Relaxed structures: R-3m NiCl2(0001) on R-3m TlSbTe2(0001)

7 cells of NiCl2(0001) on 4 of TlSbTe2(0001), with [41-50] along [1-210]; the film is strained by −2.4% and −2.4% in the plane and +2.6% along its normal. The learned potential PET-MAD placed the film on the substrate, for up to three pairs of terminations. DFT then relaxed up to 6 Å on each side of the interface, with the rest of the substrate held and the rest of the film rigid, and the same atoms of each slab alone.

The interface (56 Cl, 28 Ni, 12 Sb, 24 Te and 12 Tl atoms), relaxed in r2SCAN+rVV10:
132
Lattice="-8.8971 0 0 4.4486 -7.7051 0 0 0 60.48" pbc="T T F"
Tl 0.025 -7.701 7.035
Tl -2.199 -3.849 7.035
Te -4.461 -5.141 8.937
Te -6.685 -1.289 8.937
Te 0.017 -5.132 8.987
Te -2.207 -1.28 8.987
Sb -2.25 -6.435 10.546
Sb -4.474 -2.582 10.546
Sb 2.171 -6.457 10.875
Sb -0.054 -2.605 10.875
Te -2.224 -3.853 12.46
Te 2.224 -3.853 12.46
Te -4.449 0 12.46
Te 0 0 12.46
Tl -4.449 -5.137 14.622
Tl 0 -5.137 14.622
Tl -6.673 -1.284 14.622
Tl -2.224 -1.284 14.622
Te -2.224 -6.421 16.783
Te 2.224 -6.421 16.783
Te -4.449 -2.568 16.783
Te 0 -2.568 16.783
Sb -2.224 -3.853 18.499
Sb 2.224 -3.853 18.499
Sb -4.449 0 18.499
Sb 0 0 18.499
Te -4.449 -5.137 20.215
Te 0 -5.137 20.215
Te -6.673 -1.284 20.215
Te -2.224 -1.284 20.215
Tl -2.224 -6.421 22.377
Tl 2.224 -6.421 22.377
Tl -4.449 -2.568 22.377
Tl 0 -2.568 22.377
Te 2.224 -3.865 24.549
Te -0.002 -0.01 24.546
Te -2.213 -3.849 24.57
Te -4.442 -0.001 24.569
Sb -4.419 -5.114 26.165
Sb -6.646 -1.263 26.164
Sb 0.002 -5.126 26.442
Sb -2.217 -1.274 26.439
Te -2.243 -6.445 28.009
Te 2.251 -6.404 28.049
Te -4.476 -2.581 28.001
Te 0.013 -2.561 28.059
Tl -2.262 -3.878 30.005
Tl -4.428 -0.003 30.007
Cl -1.376 -6.822 33.177
Cl 1.804 -5.727 33.173
Cl -3.915 -4.625 33.178
Cl -0.73 -3.524 33.181
Cl -6.454 -2.422 33.173
Cl -3.274 -1.329 33.174
Cl -0.099 -0.221 33.177
Ni 2.445 -7.559 34.537
Ni -3.282 -6.46 34.544
Ni -0.096 -5.36 34.544
Ni -5.823 -4.257 34.537
Ni -2.64 -3.161 34.545
Ni 0.539 -2.053 34.54
Ni -5.186 -0.959 34.537
Cl 0.536 -7.199 35.888
Cl -5.188 -6.091 35.892
Cl -2.005 -4.995 35.894
Cl 1.171 -3.89 35.892
Cl -4.549 -2.792 35.89
Cl -1.371 -1.689 35.891
Cl -7.088 -0.589 35.892
Cl 2.442 -7.561 39.013
Cl -3.277 -6.46 39.013
Cl -0.1 -5.359 39.013
Cl -5.819 -4.259 39.013
Cl -2.642 -3.158 39.013
Cl 0.536 -2.057 39.013
Cl -5.184 -0.957 39.013
Ni 0.536 -7.194 40.367
Ni -5.184 -6.093 40.367
Ni -2.007 -4.992 40.367
Ni 1.171 -3.892 40.367
Ni -4.549 -2.791 40.367
Ni -1.371 -1.69 40.367
Ni -7.091 -0.59 40.367
Cl -1.371 -6.827 41.721
Cl 1.807 -5.726 41.721
Cl -3.913 -4.626 41.721
Cl -0.736 -3.525 41.721
Cl -6.455 -2.424 41.721
Cl -3.277 -1.323 41.721
Cl -0.1 -0.223 41.721
Cl 0.536 -7.194 44.862
Cl -5.184 -6.093 44.862
Cl -2.007 -4.992 44.862
Cl 1.171 -3.892 44.862
Cl -4.549 -2.791 44.862
Cl -1.371 -1.69 44.862
Cl -7.091 -0.59 44.862
Ni -1.371 -6.827 46.216
Ni 1.807 -5.726 46.216
Ni -3.913 -4.626 46.216
Ni -0.736 -3.525 46.216
Ni -6.455 -2.424 46.216
Ni -3.277 -1.323 46.216
Ni -0.1 -0.223 46.216
Cl 2.442 -7.561 47.57
Cl -3.277 -6.46 47.57
Cl -0.1 -5.359 47.57
Cl -5.819 -4.259 47.57
Cl -2.642 -3.158 47.57
Cl 0.536 -2.057 47.57
Cl -5.184 -0.957 47.57
Cl -1.371 -6.827 50.712
Cl 1.807 -5.726 50.712
Cl -3.913 -4.626 50.712
Cl -0.736 -3.525 50.712
Cl -6.455 -2.424 50.712
Cl -3.277 -1.323 50.712
Cl -0.1 -0.223 50.712
Ni 2.442 -7.561 52.066
Ni -3.277 -6.46 52.066
Ni -0.1 -5.359 52.066
Ni -5.819 -4.259 52.066
Ni -2.642 -3.158 52.066
Ni 0.536 -2.057 52.066
Ni -5.184 -0.957 52.066
Cl 0.536 -7.194 53.42
Cl -5.184 -6.093 53.42
Cl -2.007 -4.992 53.42
Cl 1.171 -3.892 53.42
Cl -4.549 -2.791 53.42
Cl -1.371 -1.69 53.42
Cl -7.091 -0.59 53.42

The strained slab of R-3m NiCl2(0001) alone (56 Cl and 28 Ni atoms), relaxed in r2SCAN+rVV10:
84
Lattice="-8.8971 0 0 4.4486 -7.7051 0 0 0 33.6" pbc="T T F"
Cl -1.371 -6.827 6.672
Cl 1.807 -5.726 6.672
Cl -3.913 -4.625 6.672
Cl -0.736 -3.525 6.672
Cl -6.455 -2.424 6.672
Cl -3.277 -1.323 6.672
Cl -0.1 -0.222 6.672
Ni 2.442 -7.561 8.026
Ni -3.278 -6.46 8.026
Ni -0.1 -5.359 8.026
Ni -5.819 -4.258 8.026
Ni -2.642 -3.158 8.026
Ni 0.536 -2.057 8.026
Ni -5.184 -0.956 8.026
Cl 0.536 -7.194 9.38
Cl -5.184 -6.093 9.38
Cl -2.007 -4.992 9.38
Cl 1.171 -3.892 9.38
Cl -4.548 -2.791 9.38
Cl -1.371 -1.69 9.38
Cl -7.091 -0.589 9.38
Cl 2.442 -7.561 12.521
Cl -3.278 -6.46 12.521
Cl -0.1 -5.359 12.521
Cl -5.819 -4.258 12.521
Cl -2.642 -3.158 12.521
Cl 0.536 -2.057 12.521
Cl -5.184 -0.956 12.521
Ni 0.536 -7.194 13.875
Ni -5.184 -6.093 13.875
Ni -2.007 -4.992 13.875
Ni 1.171 -3.892 13.875
Ni -4.548 -2.791 13.875
Ni -1.371 -1.69 13.875
Ni -7.091 -0.589 13.875
Cl -1.371 -6.827 15.229
Cl 1.807 -5.726 15.229
Cl -3.913 -4.625 15.229
Cl -0.736 -3.525 15.229
Cl -6.455 -2.424 15.229
Cl -3.277 -1.323 15.229
Cl -0.1 -0.222 15.229
Cl 0.536 -7.194 18.371
Cl -5.184 -6.093 18.371
Cl -2.007 -4.992 18.371
Cl 1.171 -3.892 18.371
Cl -4.548 -2.791 18.371
Cl -1.371 -1.69 18.371
Cl -7.091 -0.589 18.371
Ni -1.371 -6.827 19.725
Ni 1.807 -5.726 19.725
Ni -3.913 -4.625 19.725
Ni -0.736 -3.525 19.725
Ni -6.455 -2.424 19.725
Ni -3.277 -1.323 19.725
Ni -0.1 -0.222 19.725
Cl 2.442 -7.561 21.079
Cl -3.278 -6.46 21.079
Cl -0.1 -5.359 21.079
Cl -5.819 -4.258 21.079
Cl -2.642 -3.158 21.079
Cl 0.536 -2.057 21.079
Cl -5.184 -0.956 21.079
Cl -1.371 -6.827 24.221
Cl 1.807 -5.726 24.221
Cl -3.913 -4.625 24.221
Cl -0.736 -3.525 24.221
Cl -6.455 -2.424 24.221
Cl -3.277 -1.323 24.221
Cl -0.1 -0.222 24.221
Ni 2.442 -7.561 25.574
Ni -3.278 -6.46 25.574
Ni -0.1 -5.359 25.574
Ni -5.819 -4.258 25.574
Ni -2.642 -3.158 25.574
Ni 0.536 -2.057 25.574
Ni -5.184 -0.956 25.574
Cl 0.536 -7.194 26.928
Cl -5.184 -6.093 26.928
Cl -2.007 -4.992 26.928
Cl 1.171 -3.892 26.928
Cl -4.548 -2.791 26.928
Cl -1.371 -1.69 26.928
Cl -7.091 -0.589 26.928
